Relaxed structures from a DFT study of interstitial H in amorphous InGaZnO4 of low density (5.53 g/cm³)

They can include metastable forms and reference structures, such as a clean host or a free molecule. Learned potentials proposed many of the starting structures, and made any amorphous part.

A periodic cell (Ga24HIn24O96Zn24, charge +1), relaxed in HSE06:
169
Lattice="13.19 0 0 0 13.19 0 0 0 13.19" pbc="T T T"
O 1.639 3.679 0.003
In 8.004 4.759 0.146
Zn 8.398 7.664 0.131
O 5.662 0.905 0.349
O 11.343 11.717 0.347
In 11.361 4.7 0.362
Zn 12.738 7.758 0.405
O 0.362 0.757 0.547
Ga 3.149 7.19 0.469
O 9.691 8.966 0.608
Ga 5.77 9.38 0.589
Zn 9.419 12.563 0.602
O 9.918 1.245 0.701
O 4.379 3.754 0.684
O 4.613 8.03 1.165
O 7.409 3.029 1.255
Zn 11.751 1.217 1.421
O 7.631 6.41 1.523
O 0.722 11.166 1.58
Zn 1.378 4.524 1.723
O 9.753 4.69 1.701
O 2.37 6.254 1.827
O 3.4 12.634 1.799
Zn 1.529 12.953 1.798
O 12.714 4.751 2.002
Ga 12.123 11.304 1.964
O 8.812 11.572 2.109
In 6.473 1.294 2.19
O 13.119 7.868 2.245
O 6.728 9.175 2.245
In 9.175 2.721 2.413
Ga 4.171 3.802 2.488
In 9.07 9.577 2.517
In 5.948 7.074 2.632
O 11.238 2.477 2.936
O 2.435 3.499 3.044
O 11.85 12.854 2.982
H 1.506 1.976 3.124
Ga 1.393 7.156 3.104
O 11.197 10.206 3.103
O 5.154 5.207 3.152
O 6.087 12.692 3.221
O 8.225 1.148 3.317
In 9.107 5.942 3.335
O 1.094 1.127 3.442
O 5.329 2.611 3.373
O 9.797 7.871 3.409
Ga 4.302 12.348 3.364
Ga 11.953 4.113 3.527
Zn 11.705 8.327 3.506
Ga 6.08 9.909 3.863
In 8.098 12.385 3.864
O 4.428 10.668 4.047
Zn 12.217 1.212 4.096
O 8.345 3.959 4.094
Ga 6.528 4.44 4.224
O 2.213 8.346 4.24
O 7.159 6.313 4.324
O 10.884 5.275 4.401
O 3.676 0.472 4.475
O 0.95 5.913 4.48
O 7.717 10.373 4.512
Zn 11.135 11.623 4.496
O 5.409 8.31 4.566
Zn 1.628 4.134 4.728
O 12.998 3.295 4.909
Ga 2.03 0.938 5.044
Zn 3.613 9.231 5.187
In 4.811 2.018 5.333
O 12.469 8.053 5.327
O 9.458 12.072 5.473
Zn 12.026 6.166 5.662
Ga 6.502 7.364 5.748
Zn 1.229 7.521 5.651
O 5.849 3.719 5.776
O 11.7 1.099 5.916
O 2.486 2.598 5.879
O 12.162 11.049 5.969
Zn 9.013 3.732 6.095
O 1.642 12.915 6.31
O 7.941 8.234 6.496
Ga 12.24 2.766 6.553
In 8.362 10.368 6.663
In 10.032 0.296 6.936
O 8.118 5.301 6.857
In 11.875 9.196 6.899
O 4.85 0.837 6.994
O 8.731 1.939 6.95
O 5.418 6.609 6.981
O 10.808 3.727 7.138
O 3.428 9.619 7.122
O 10.714 6.732 7.157
Zn 6.246 4.885 7.299
O 6.556 11.142 7.279
O 13.057 5.339 7.366
Ga 8.877 6.882 7.391
In 0.017 12.072 7.371
O 1.383 7.584 7.498
Ga 1.992 2.882 7.696
O 10.05 9.593 7.757
In 3.18 12.996 7.756
O 0.255 2.334 7.922
Ga 11.352 5.23 8.06
O 0.271 10.035 8.14
O 2.418 4.543 8.19
Ga 2.026 9.147 8.19
Zn 5.105 10.237 8.241
Zn 6.921 12.7 8.245
O 8.899 12.357 8.32
Ga 1.305 5.997 8.421
O 11.638 13.084 8.403
Zn 5.154 2.031 8.517
Zn 4.959 7.357 8.713
O 3.081 1.783 8.782
O 5.472 3.905 8.842
In 8.279 2.23 8.94
O 3.966 11.645 9.042
O 1.321 12.717 8.998
O 6.609 1.06 9.24
O 8.886 7.301 9.186
O 3.215 6.726 9.431
O 5.832 8.918 9.394
O 8.237 4.165 9.55
Zn 3.845 4.861 9.527
Ga 9.969 8.856 9.484
In 13.037 0.972 9.57
O 11.221 5.234 9.873
O 11.687 8.146 9.879
O 5.981 6.258 10.066
O 1.911 9.142 10.064
In 10.088 12.51 10.072
Ga 6.594 4.586 10.245
O 0.774 6.394 10.216
O 9.445 1.315 10.307
In 12.997 9.804 10.306
O 11.109 10.706 10.337
In 7.255 7.843 10.549
Zn 9.424 5.269 10.643
In 2.629 11.702 10.603
Ga 2.902 1.838 10.656
Ga 12.193 6.559 10.698
O 1.075 1.976 10.944
Ga 2.273 7.368 10.909
O 8.86 9.34 10.87
O 3.659 3.471 10.988
O 11.752 0.535 11.174
O 0.698 11.427 11.435
O 3.437 0.315 11.457
O 6.596 3.992 11.939
O 8.379 6.361 11.883
In 10.317 2.04 11.981
Zn 7.549 10.622 12.042
O 9.045 11.835 11.995
O 9.757 4.029 12.242
O 3.261 6.099 12.178
In 10.491 10.113 12.294
Zn 12.696 12.605 12.415
O 12.03 6.35 12.514
O 6.896 8.728 12.5
O 12.577 9.307 12.455
O 3.205 10.912 12.466
Ga 3.25 4.304 12.555
Ga 0.572 2.307 12.678
O 1.907 8.17 12.689
Zn 5.83 2.667 12.959
O 12.053 2.823 12.971
In 1.363 10.172 13.07
In 4.423 12.508 13.131
O 5.958 11.086 13.172

A periodic cell (Ga24HIn24O96Zn24, charge +1), relaxed in r2SCAN:
169
Lattice="13.19 0 0 0 13.19 0 0 0 13.19" pbc="T T T"
O 1.676 3.6 0.033
In 8.034 4.749 0.146
Zn 8.527 7.648 0.13
O 5.661 0.882 0.335
O 11.315 11.698 0.321
In 11.402 4.694 0.359
Ga 3.243 7.247 0.385
Zn 12.031 7.947 0.519
O 0.34 0.718 0.55
O 10.022 8.78 0.624
Ga 5.822 9.406 0.597
Zn 9.434 12.591 0.591
O 9.936 1.257 0.683
O 4.439 3.689 0.661
O 7.428 3.014 1.242
O 4.68 8.027 1.156
Zn 11.765 1.199 1.442
O 7.717 6.429 1.528
O 0.674 11.157 1.608
O 9.794 4.675 1.706
Zn 1.343 4.184 1.813
O 3.356 12.621 1.808
O 2.466 6.344 1.909
O 12.77 4.739 2.031
Ga 12.072 11.295 1.961
O 8.744 11.492 1.982
Zn 1.47 12.973 1.965
In 6.498 1.266 2.174
O 12.948 7.852 2.214
O 6.759 9.199 2.257
In 9.21 2.698 2.403
Ga 4.291 3.756 2.458
H 3.191 6.104 2.521
In 9.08 9.532 2.498
In 6.048 7.111 2.642
O 11.611 12.824 2.925
O 11.265 2.447 2.957
O 2.597 3.679 3.116
O 5.139 5.271 3.095
Ga 1.178 7.188 3.11
O 11.149 10.178 3.109
O 6.096 12.639 3.171
O 8.262 1.106 3.282
O 5.459 2.657 3.41
In 9.132 5.902 3.365
Ga 4.293 12.365 3.356
O 0.917 0.865 3.505
O 9.764 7.853 3.462
Ga 11.974 4.068 3.552
Zn 11.648 8.336 3.609
In 8.131 12.34 3.798
Ga 6.08 9.944 3.881
O 4.411 10.675 4.046
Zn 12.271 1.089 4.082
O 8.347 3.944 4.096
Ga 6.517 4.43 4.221
O 2.2 8.313 4.168
O 7.161 6.302 4.349
O 3.699 0.523 4.444
O 10.914 5.26 4.419
O 0.925 5.91 4.481
O 7.743 10.354 4.499
Zn 11.114 11.616 4.5
O 5.411 8.322 4.559
Zn 1.656 4.114 4.759
Ga 1.986 0.937 4.928
O 13.034 3.338 4.95
Zn 3.593 9.229 5.143
O 12.533 8.032 5.324
In 4.775 2.057 5.369
O 9.446 12.076 5.458
Zn 12.12 6.124 5.652
Zn 1.315 7.511 5.659
O 5.803 3.784 5.793
Ga 6.501 7.386 5.764
O 11.661 1.117 5.886
O 2.514 2.59 5.867
O 12.167 11.012 5.931
Zn 9.032 3.755 6.084
O 1.678 12.942 6.294
Ga 12.234 2.76 6.545
O 7.937 8.266 6.507
In 8.368 10.424 6.678
In 10.001 0.328 6.905
O 8.684 1.971 6.908
O 8.141 5.328 6.853
In 11.882 9.152 6.907
O 4.928 0.819 7.008
O 5.421 6.635 7.011
O 10.803 3.736 7.148
O 10.743 6.771 7.132
O 3.44 9.62 7.072
O 6.509 11.162 7.226
Zn 6.276 4.914 7.311
In 0.032 12.085 7.307
O 13.069 5.344 7.37
Ga 8.898 6.92 7.386
O 1.414 7.577 7.5
Ga 1.992 2.871 7.675
O 10.054 9.613 7.742
In 3.202 12.986 7.722
O 0.253 2.322 7.912
Ga 11.352 5.255 8.054
O 0.287 10.039 8.105
O 2.419 4.535 8.2
Ga 2.039 9.173 8.155
Zn 5.116 10.229 8.224
Zn 6.835 12.749 8.171
O 8.841 12.351 8.262
Ga 1.306 5.992 8.437
O 11.622 13.073 8.368
Zn 5.154 2.053 8.525
Zn 4.972 7.377 8.742
O 3.098 1.78 8.758
O 5.482 3.931 8.843
In 8.26 2.271 8.911
O 3.985 11.627 9.025
O 1.327 12.69 8.984
O 8.908 7.327 9.189
O 6.605 1.073 9.257
O 3.231 6.724 9.449
O 5.839 8.947 9.429
O 8.249 4.214 9.536
Zn 3.844 4.857 9.536
Ga 9.992 8.897 9.472
In 13.038 0.943 9.553
O 11.711 8.156 9.825
O 11.243 5.253 9.872
O 1.942 9.181 10.032
In 10.079 12.525 10.003
O 5.98 6.291 10.107
O 9.477 1.347 10.239
Ga 6.605 4.616 10.247
O 0.775 6.414 10.235
In 13.004 9.828 10.269
O 11.087 10.701 10.258
Ga 2.909 1.816 10.632
Zn 9.455 5.283 10.643
In 7.286 7.862 10.573
In 2.625 11.654 10.584
Ga 12.187 6.598 10.721
O 1.08 1.969 10.921
Ga 2.273 7.406 10.892
O 8.886 9.355 10.887
O 3.67 3.452 10.975
O 11.746 0.504 11.166
O 3.432 0.293 11.436
O 0.678 11.427 11.426
In 10.344 2.04 11.948
O 6.607 3.994 11.934
O 8.398 6.367 11.879
Zn 7.53 10.696 12.03
O 9.04 11.869 11.963
O 9.77 4.028 12.228
O 3.274 6.044 12.207
In 10.475 10.157 12.242
O 12.559 9.307 12.418
Zn 12.701 12.598 12.428
O 11.892 6.413 12.524
O 3.169 10.892 12.481
Ga 3.277 4.252 12.566
O 2.018 8.206 12.633
O 7.035 8.762 12.576
Ga 0.587 2.242 12.666
Zn 5.891 2.609 12.897
O 12.085 2.831 12.94
In 1.306 10.15 13.091
O 5.935 11.094 13.125
In 4.361 12.505 13.142

A periodic cell (Ga24HIn24O96Zn24, charge +1), relaxed in HSE06:
169
Lattice="13.19 0 0 0 13.19 0 0 0 13.19" pbc="T T T"
O 1.677 3.584 0.04
In 8.027 4.74 0.143
Zn 8.538 7.639 0.109
O 5.678 0.871 0.341
O 11.322 11.681 0.317
In 11.393 4.689 0.363
Ga 3.256 7.254 0.384
O 0.329 0.723 0.548
Zn 12.052 7.946 0.51
O 10.022 8.79 0.605
Ga 5.846 9.395 0.586
Zn 9.442 12.571 0.587
O 9.942 1.243 0.682
O 4.428 3.674 0.662
O 4.709 8.016 1.138
O 7.435 3.012 1.245
Zn 11.757 1.184 1.453
O 7.723 6.42 1.515
O 0.682 11.154 1.584
O 9.792 4.666 1.71
Zn 1.335 4.192 1.805
O 3.369 12.627 1.804
O 2.474 6.391 1.92
O 12.756 4.721 2.024
Ga 12.087 11.291 1.954
O 8.758 11.488 2.007
Zn 1.475 12.974 1.961
In 6.499 1.271 2.174
O 12.949 7.851 2.219
O 6.775 9.19 2.247
In 9.205 2.698 2.409
Ga 4.294 3.759 2.456
H 3.186 6.117 2.523
In 9.106 9.533 2.468
In 6.065 7.102 2.625
O 11.639 12.821 2.919
O 11.255 2.452 2.958
O 2.601 3.724 3.11
O 5.168 5.263 3.073
Ga 1.187 7.217 3.12
O 11.161 10.184 3.107
O 6.099 12.657 3.176
O 8.265 1.094 3.26
In 9.128 5.9 3.349
O 5.443 2.642 3.399
O 9.756 7.853 3.427
Ga 4.302 12.366 3.351
O 0.93 0.856 3.519
Ga 11.963 4.076 3.549
Zn 11.643 8.332 3.604
In 8.118 12.339 3.802
Ga 6.079 9.925 3.863
O 4.421 10.674 4.027
Zn 12.281 1.105 4.078
O 8.342 3.943 4.093
Ga 6.522 4.433 4.216
O 2.158 8.349 4.205
O 7.165 6.302 4.334
O 3.701 0.515 4.445
O 10.906 5.278 4.394
O 0.92 5.926 4.467
O 5.409 8.309 4.534
O 7.713 10.371 4.512
Zn 11.108 11.632 4.487
Zn 1.642 4.125 4.751
Ga 1.996 0.925 4.939
O 13.019 3.348 4.947
Zn 3.582 9.249 5.14
In 4.759 2.061 5.354
O 12.485 8.047 5.355
O 9.435 12.069 5.459
Zn 12.038 6.148 5.685
Ga 6.488 7.378 5.746
Zn 1.266 7.491 5.671
O 5.775 3.785 5.766
O 11.652 1.12 5.879
O 2.503 2.589 5.864
O 12.18 11.079 5.932
Zn 9.012 3.74 6.112
O 1.697 12.947 6.314
Ga 12.23 2.754 6.541
O 7.932 8.244 6.484
In 8.354 10.384 6.65
In 10.015 0.313 6.903
O 8.704 1.952 6.942
O 8.097 5.304 6.856
In 11.887 9.245 6.883
O 4.898 0.849 6.997
O 5.412 6.65 7.003
O 10.692 6.711 7.147
O 3.44 9.626 7.081
O 10.808 3.726 7.151
Zn 6.222 4.911 7.297
O 6.552 11.146 7.285
In 0.055 12.11 7.324
O 13.048 5.368 7.385
Ga 8.864 6.887 7.38
O 1.443 7.569 7.506
Ga 1.991 2.872 7.672
O 10.053 9.607 7.723
In 3.212 13.006 7.737
O 0.253 2.329 7.907
Ga 11.342 5.232 8.075
O 0.29 10.054 8.095
O 2.396 4.536 8.205
Ga 2.039 9.171 8.153
Zn 5.114 10.235 8.25
Zn 6.904 12.728 8.222
O 8.89 12.38 8.293
Ga 1.289 5.995 8.443
O 11.648 13.094 8.364
Zn 5.165 2.049 8.523
O 3.095 1.791 8.765
Zn 4.976 7.368 8.757
In 8.281 2.24 8.937
O 5.472 3.931 8.851
O 3.964 11.637 9.03
O 1.331 12.718 8.993
O 8.879 7.338 9.165
O 6.613 1.073 9.258
O 5.838 8.942 9.447
Ga 9.988 8.867 9.449
O 8.248 4.178 9.546
Zn 3.822 4.843 9.541
O 3.238 6.717 9.475
In 13.046 0.962 9.552
O 11.702 8.158 9.845
O 11.238 5.253 9.888
O 1.916 9.168 10.023
In 10.115 12.536 10.015
O 6.009 6.286 10.1
Ga 6.607 4.606 10.244
O 0.768 6.418 10.24
O 9.474 1.333 10.283
In 13.006 9.823 10.265
O 11.113 10.72 10.263
Ga 2.905 1.822 10.635
In 7.294 7.858 10.565
In 2.624 11.693 10.593
Zn 9.453 5.235 10.662
Ga 12.184 6.596 10.73
O 1.082 1.967 10.928
Ga 2.266 7.411 10.891
O 8.914 9.339 10.874
O 3.66 3.451 10.988
O 11.764 0.519 11.16
O 3.447 0.309 11.44
O 0.685 11.421 11.415
O 6.612 3.988 11.933
O 8.402 6.35 11.874
In 10.35 2.034 11.968
Zn 7.529 10.693 12.01
O 9.052 11.847 11.964
O 3.254 6.035 12.231
In 10.487 10.149 12.22
O 9.762 4.009 12.252
O 12.576 9.305 12.411
Zn 12.702 12.592 12.42
O 11.889 6.401 12.531
O 3.162 10.926 12.471
Ga 3.268 4.247 12.575
O 2.053 8.227 12.625
O 7.051 8.764 12.559
Ga 0.576 2.243 12.666
Zn 5.888 2.608 12.904
O 12.083 2.848 12.92
In 1.318 10.158 13.07
O 5.927 11.079 13.111
In 4.374 12.507 13.143

A periodic cell (Ga24HIn24O96Zn24, charge +1), relaxed in r2SCAN:
169
Lattice="13.19 0 0 0 13.19 0 0 0 13.19" pbc="T T T"
In 8.022 4.749 0.149
Zn 8.537 7.658 0.127
O 5.718 0.887 0.272
In 11.377 4.707 0.325
O 11.361 11.725 0.326
Ga 3.232 7.261 0.362
Zn 12.042 7.952 0.496
O 0.384 0.791 0.571
O 4.415 3.739 0.642
O 10.035 8.795 0.607
Ga 5.84 9.398 0.589
Zn 9.464 12.6 0.581
O 9.94 1.271 0.695
O 4.708 8.021 1.129
O 7.403 3.038 1.278
Zn 11.782 1.257 1.416
O 7.732 6.435 1.523
Zn 1.39 4.744 1.649
O 0.727 11.218 1.606
O 9.789 4.664 1.702
O 2.332 6.479 1.737
O 3.389 12.728 1.784
Zn 1.509 13.047 1.921
O 12.721 4.786 1.972
Ga 12.12 11.307 1.962
O 8.799 11.515 1.987
In 6.465 1.279 2.153
O 12.979 8.063 2.164
O 6.823 9.159 2.227
In 9.204 2.697 2.409
Ga 4.246 3.8 2.452
In 9.109 9.545 2.48
In 6.018 7.068 2.614
Ga 1.344 7.479 2.906
O 11.729 12.846 2.943
O 11.286 2.466 2.958
O 2.522 3.949 3.037
O 5.328 5.142 3.08
O 11.17 10.218 3.11
O 6.144 12.595 3.074
O 8.217 1.141 3.312
O 5.144 2.428 3.323
In 9.15 5.931 3.331
Ga 4.359 12.289 3.264
O 9.805 7.872 3.44
Ga 11.971 4.129 3.496
O 1.046 0.99 3.631
Zn 11.681 8.362 3.582
Ga 6.141 9.89 3.836
In 8.142 12.354 3.784
O 4.457 10.583 3.877
Zn 12.26 1.113 4.087
O 8.405 3.952 4.115
O 2.157 8.561 4.146
H 1.668 5.477 4.196
Zn 1.555 2.968 4.253
Ga 6.613 4.483 4.285
O 0.941 6.119 4.252
O 10.925 5.297 4.402
O 7.213 6.335 4.351
O 5.428 8.297 4.546
O 7.774 10.355 4.492
Zn 11.129 11.615 4.511
O 3.783 0.204 4.587
O 13.024 3.428 4.928
Ga 2.067 0.477 5.039
Zn 3.644 9.287 5.135
In 4.787 1.93 5.336
O 12.495 8.023 5.324
O 9.458 12.106 5.443
Zn 1.265 7.66 5.563
O 5.857 3.669 5.747
Zn 12.059 6.137 5.687
Ga 6.515 7.388 5.762
O 11.7 1.144 5.894
O 2.53 2.238 5.88
O 12.113 10.999 5.987
Zn 9.064 3.752 6.09
O 1.74 12.519 6.358
Ga 12.261 2.797 6.537
O 7.932 8.268 6.533
In 8.378 10.434 6.678
O 8.138 5.313 6.845
In 10.03 0.332 6.904
O 8.724 1.975 6.92
In 11.845 9.115 6.93
O 4.96 0.778 7.042
O 5.435 6.583 6.974
O 10.831 3.768 7.135
O 3.489 9.635 7.062
O 10.727 6.786 7.158
O 6.519 11.166 7.221
Zn 6.271 4.855 7.27
O 13.066 5.388 7.348
Ga 8.875 6.907 7.406
O 1.485 7.574 7.399
In 0.001 11.997 7.412
Ga 2.024 2.834 7.617
O 10.033 9.609 7.764
In 3.24 12.945 7.784
O 0.277 2.323 7.891
O 2.443 4.506 8.115
Ga 11.371 5.271 8.075
Ga 2.074 9.156 8.119
O 0.281 9.971 8.114
Zn 5.144 10.218 8.227
Zn 6.847 12.755 8.164
O 8.861 12.351 8.252
Ga 1.364 6.002 8.363
O 11.633 13.096 8.386
Zn 5.167 2.036 8.535
Zn 4.999 7.345 8.701
O 3.107 1.764 8.755
O 5.497 3.913 8.824
In 8.274 2.268 8.918
O 1.334 12.706 9.015
O 4.03 11.6 9.081
O 8.915 7.302 9.21
O 6.626 1.068 9.27
O 3.232 6.7 9.362
O 5.858 8.913 9.401
O 8.262 4.214 9.529
Zn 3.844 4.833 9.485
Ga 9.996 8.882 9.486
In 13.056 0.976 9.568
O 11.72 8.147 9.815
O 11.259 5.241 9.885
O 1.988 9.189 9.987
In 10.098 12.52 10
O 5.987 6.281 10.089
O 9.498 1.34 10.235
Ga 6.612 4.609 10.234
O 0.805 6.431 10.171
O 11.124 10.704 10.249
In 13.037 9.799 10.284
Ga 2.911 1.825 10.631
Zn 9.457 5.298 10.637
In 7.286 7.854 10.578
In 2.646 11.635 10.611
Ga 12.23 6.591 10.701
Ga 2.324 7.4 10.847
O 1.09 1.999 10.949
O 8.903 9.36 10.891
O 3.681 3.462 10.953
O 11.766 0.511 11.176
O 3.441 0.301 11.424
O 0.701 11.424 11.439
In 10.349 2.038 11.945
O 6.617 3.995 11.924
O 8.404 6.367 11.885
Zn 7.558 10.694 12.032
O 9.071 11.872 11.963
O 3.326 6.099 12.123
O 9.758 4.023 12.218
In 10.51 10.177 12.237
O 12.577 9.318 12.404
Zn 12.753 12.634 12.435
Ga 3.284 4.313 12.523
O 11.916 6.422 12.502
O 2.076 8.266 12.54
O 3.196 10.916 12.517
O 7.048 8.764 12.558
Ga 0.617 2.343 12.697
Zn 5.848 2.646 12.9
O 12.079 2.832 12.947
In 1.329 10.151 13.102
O 5.966 11.094 13.132
In 4.405 12.527 13.113
O 1.651 3.757 13.185

A periodic cell (Ga24HIn24O96Zn24, charge +1), relaxed in HSE06:
169
Lattice="13.19 0 0 0 13.19 0 0 0 13.19" pbc="T T T"
O 1.654 3.749 0.015
In 8.019 4.739 0.148
Zn 8.546 7.648 0.104
O 5.723 0.882 0.285
In 11.375 4.704 0.336
O 11.367 11.706 0.321
Ga 3.24 7.27 0.362
Zn 12.057 7.956 0.486
O 0.38 0.794 0.567
O 4.409 3.739 0.646
O 10.034 8.804 0.586
Ga 5.862 9.384 0.578
Zn 9.472 12.579 0.579
O 9.947 1.255 0.697
O 4.736 8.005 1.115
O 7.413 3.034 1.283
Zn 11.78 1.247 1.426
O 7.739 6.424 1.51
O 0.732 11.209 1.578
O 9.79 4.656 1.708
Zn 1.393 4.766 1.656
O 2.323 6.515 1.735
O 3.399 12.71 1.78
Zn 1.516 13.042 1.909
O 12.72 4.769 1.97
Ga 12.132 11.304 1.955
O 8.811 11.51 2.012
In 6.467 1.282 2.157
O 12.971 8.056 2.171
O 6.838 9.152 2.218
In 9.2 2.695 2.416
In 9.132 9.545 2.449
Ga 4.25 3.803 2.454
In 6.035 7.055 2.597
Ga 1.343 7.504 2.914
O 11.761 12.847 2.937
O 11.276 2.471 2.958
O 2.533 3.973 3.045
O 5.35 5.135 3.065
O 11.18 10.225 3.11
O 6.145 12.608 3.08
O 8.22 1.128 3.294
O 5.129 2.415 3.311
In 9.151 5.929 3.317
Ga 4.366 12.286 3.263
O 9.794 7.873 3.407
Ga 11.965 4.133 3.495
O 1.059 0.993 3.637
Zn 11.672 8.359 3.581
Ga 6.139 9.869 3.821
In 8.128 12.35 3.789
O 4.468 10.582 3.876
Zn 12.273 1.13 4.083
O 8.407 3.949 4.117
Zn 1.558 2.98 4.25
H 1.687 5.501 4.18
O 0.952 6.127 4.237
O 2.125 8.574 4.175
Ga 6.624 4.486 4.283
O 7.22 6.332 4.337
O 10.925 5.318 4.375
O 5.427 8.279 4.517
O 7.742 10.367 4.508
Zn 11.124 11.639 4.494
O 3.783 0.205 4.577
O 13.012 3.413 4.918
Ga 2.078 0.487 5.042
Zn 3.633 9.294 5.131
In 4.775 1.934 5.32
O 12.454 8.039 5.353
O 9.446 12.096 5.444
Zn 1.226 7.627 5.571
O 5.836 3.667 5.719
Zn 11.971 6.165 5.725
Ga 6.501 7.375 5.743
O 11.69 1.141 5.887
O 2.529 2.249 5.874
O 12.133 11.082 5.986
Zn 9.044 3.73 6.116
O 1.755 12.554 6.379
Ga 12.258 2.785 6.531
O 7.924 8.241 6.513
In 8.361 10.388 6.65
O 8.091 5.284 6.844
In 10.043 0.315 6.903
In 11.859 9.223 6.897
O 4.93 0.807 7.026
O 8.744 1.954 6.957
O 5.423 6.594 6.965
O 10.837 3.753 7.134
O 3.489 9.627 7.069
O 10.672 6.719 7.18
Zn 6.215 4.848 7.256
O 6.563 11.148 7.285
O 13.044 5.408 7.364
Ga 8.838 6.868 7.4
O 1.495 7.569 7.402
In 0.027 12.037 7.429
Ga 2.026 2.84 7.613
O 10.036 9.596 7.738
In 3.249 12.97 7.794
O 0.28 2.332 7.884
O 2.422 4.512 8.116
Ga 11.361 5.242 8.096
Ga 2.071 9.152 8.116
O 0.285 9.999 8.101
Zn 6.924 12.729 8.22
Zn 5.136 10.222 8.251
O 8.913 12.375 8.286
Ga 1.346 6.007 8.368
O 11.66 13.123 8.387
Zn 5.182 2.03 8.528
Zn 4.998 7.335 8.713
O 3.105 1.781 8.761
O 5.487 3.911 8.832
In 8.296 2.239 8.946
O 1.339 12.746 9.027
O 3.997 11.607 9.079
O 8.88 7.307 9.187
O 6.636 1.066 9.269
O 3.23 6.696 9.38
O 5.853 8.906 9.417
O 8.259 4.181 9.538
Zn 3.824 4.824 9.488
Ga 9.989 8.843 9.456
In 13.064 1.004 9.572
O 11.709 8.148 9.835
O 11.255 5.238 9.902
O 1.951 9.167 9.976
In 10.137 12.534 10.014
O 6.006 6.272 10.085
Ga 6.613 4.599 10.233
O 0.796 6.428 10.178
O 9.492 1.328 10.285
In 13.036 9.796 10.275
O 11.151 10.729 10.254
Ga 2.907 1.839 10.633
In 7.288 7.847 10.57
In 2.639 11.69 10.616
Zn 9.454 5.25 10.657
Ga 12.224 6.588 10.711
Ga 2.313 7.402 10.847
O 8.93 9.343 10.872
O 1.091 2.007 10.96
O 3.67 3.47 10.966
O 11.783 0.532 11.171
O 3.458 0.325 11.426
O 0.704 11.422 11.422
O 6.628 3.983 11.923
O 8.403 6.35 11.879
In 10.355 2.034 11.97
Zn 7.556 10.691 12.013
O 9.081 11.849 11.964
O 3.305 6.097 12.139
O 9.757 4.008 12.245
In 10.519 10.167 12.21
O 12.592 9.317 12.393
Zn 12.75 12.629 12.426
Ga 3.274 4.315 12.534
O 11.913 6.41 12.511
O 2.112 8.291 12.534
O 7.064 8.766 12.539
O 3.185 10.957 12.498
Ga 0.612 2.349 12.705
Zn 5.842 2.648 12.912
O 12.079 2.844 12.941
In 1.339 10.162 13.072
O 5.955 11.076 13.117
In 4.417 12.529 13.115
